Relaxed structures: V3GaC2

In V3GaC2, one Ga atom in 8 was replaced by Ge or Sn. All runs used one cell of 48 atoms, in which the atoms and the lattice relaxed.

V3GaC2 (P63/mmc), relaxed in r2SCAN+SOC:
{"group": "P6_3/mmc", "cell": {"a": 2.919, "c": 17.602}, "sites": [["C", "4f", "1/3", "2/3", 0.5701], ["Ga", "2b", 0, 0, 0.25], ["V", "2a", 0, 0, 0], ["V", "4f", "1/3", "2/3", 0.1302]]}

Ge substituting for Ga in V3GaC2 (P63/mmc), 1 in 8, relaxed in r2SCAN:
{"group": "P-6m2", "cell": {"a": 5.84, "c": 17.562}, "sites": [["C", "2h", "1/3", "2/3", 0.1788], ["C", "2i", "2/3", "1/3", 0.3196], ["C", "6n", 0.1667, 0.3334, 0.3196], ["C", "6n", 0.333, 0.1665, 0.1795], ["Ga", "1b", 0, 0, 0.5], ["Ga", "3j", 0.5013, 0.0025, 0], ["Ga", "3k", 0.0002, 0.5001, 0.5], ["Ge", "1a", 0, 0, 0], ["V", "2g", 0, 0, 0.2496], ["V", "2h", "1/3", "2/3", 0.3798], ["V", "2i", "2/3", "1/3", 0.1194], ["V", "6n", 0, 0.5, 0.2493], ["V", "6n", 0.1658, 0.3315, 0.1183], ["V", "6n", 0.3334, 0.1667, 0.3799]]}

Ge substituting for Ga in V3GaC2 (P63/mmc), 1 in 8, relaxed in PBEsol:
{"group": "P-6m2", "cell": {"a": 5.796, "c": 17.506}, "sites": [["C", "2h", "1/3", "2/3", 0.1793], ["C", "2i", "2/3", "1/3", 0.3193], ["C", "6n", 0.1667, 0.3334, 0.3192], ["C", "6n", 0.333, 0.1665, 0.1799], ["Ga", "1b", 0, 0, 0.5], ["Ga", "3j", 0.5012, 0.0024, 0], ["Ga", "3k", 0.0002, 0.5001, 0.5], ["Ge", "1a", 0, 0, 0], ["V", "2g", 0, 0, 0.2496], ["V", "2h", "1/3", "2/3", 0.3799], ["V", "2i", "2/3", "1/3", 0.1193], ["V", "6n", 0.1658, 0.3315, 0.1183], ["V", "6n", 0.3334, 0.1667, 0.38], ["V", "6n", 0.5, 0, 0.2494]]}

Ge substituting for Ga in V3GaC2 (P63/mmc), 1 in 8, relaxed in r2SCAN+SOC:
{"group": "P-6m2", "cell": {"a": 5.84, "c": 17.563}, "sites": [["C", "2h", "1/3", "2/3", 0.1788], ["C", "2i", "2/3", "1/3", 0.3196], ["C", "6n", 0.1667, 0.3334, 0.3196], ["C", "6n", 0.333, 0.1665, 0.1795], ["Ga", "1b", 0, 0, 0.5], ["Ga", "3j", 0.5013, 0.0025, 0], ["Ga", "3k", 0.0002, 0.5001, 0.5], ["Ge", "1a", 0, 0, 0], ["V", "2g", 0, 0, 0.2496], ["V", "2h", "1/3", "2/3", 0.3799], ["V", "2i", "2/3", "1/3", 0.1194], ["V", "6n", 0.0002, 0.5001, 0.2494], ["V", "6n", 0.1657, 0.3315, 0.1183], ["V", "6n", 0.3334, 0.1667, 0.3799]]}

Sn substituting for Ga in V3GaC2 (P63/mmc), 1 in 8, relaxed in r2SCAN:
{"group": "P-6m2", "cell": {"a": 5.853, "c": 17.695}, "sites": [["C", "2h", "1/3", "2/3", 0.1826], ["C", "2i", "2/3", "1/3", 0.3214], ["C", "6n", 0.1666, 0.3332, 0.3213], ["C", "6n", 0.3339, 0.167, 0.1819], ["Ga", "1b", 0, 0, 0.5], ["Ga", "3j", 0.0023, 0.5012, 0], ["Ga", "3k", 0.0002, 0.5001, 0.5], ["Sn", "1a", 0, 0, 0], ["V", "2g", 0, 0, 0.2518], ["V", "2h", "1/3", "2/3", 0.3808], ["V", "2i", "2/3", "1/3", 0.1212], ["V", "6n", 0.1679, 0.3357, 0.1227], ["V", "6n", 0.3332, 0.1666, 0.381], ["V", "6n", 0.5005, 0.001, 0.2517]]}

Sn substituting for Ga in V3GaC2 (P63/mmc), 1 in 8, relaxed in PBEsol:
{"group": "P-6m2", "cell": {"a": 5.81, "c": 17.628}, "sites": [["C", "2h", "1/3", "2/3", 0.183], ["C", "2i", "2/3", "1/3", 0.321], ["C", "6n", 0.1666, 0.3333, 0.3208], ["C", "6n", 0.3339, 0.1669, 0.1822], ["Ga", "1b", 0, 0, 0.5], ["Ga", "3j", 0.0019, 0.5009, 0], ["Ga", "3k", 0.0002, 0.5001, 0.5], ["Sn", "1a", 0, 0, 0], ["V", "2g", 0, 0, 0.2516], ["V", "2h", "1/3", "2/3", 0.3809], ["V", "2i", "2/3", "1/3", 0.1211], ["V", "6n", 0.1679, 0.3357, 0.1225], ["V", "6n", 0.3332, 0.1666, 0.381], ["V", "6n", 0.5005, 0.0009, 0.2516]]}

Sn substituting for Ga in V3GaC2 (P63/mmc), 1 in 8, relaxed in r2SCAN+SOC:
{"group": "P-6m2", "cell": {"a": 5.853, "c": 17.695}, "sites": [["C", "2h", "1/3", "2/3", 0.1826], ["C", "2i", "2/3", "1/3", 0.3214], ["C", "6n", 0.1666, 0.3332, 0.3213], ["C", "6n", 0.3339, 0.167, 0.1819], ["Ga", "1b", 0, 0, 0.5], ["Ga", "3j", 0.0023, 0.5011, 0], ["Ga", "3k", 0.0002, 0.5001, 0.5], ["Sn", "1a", 0, 0, 0], ["V", "2g", 0, 0, 0.2517], ["V", "2h", "1/3", "2/3", 0.3809], ["V", "2i", "2/3", "1/3", 0.1212], ["V", "6n", 0.1678, 0.3357, 0.1227], ["V", "6n", 0.3332, 0.1666, 0.381], ["V", "6n", 0.5004, 0.0008, 0.2517]]}
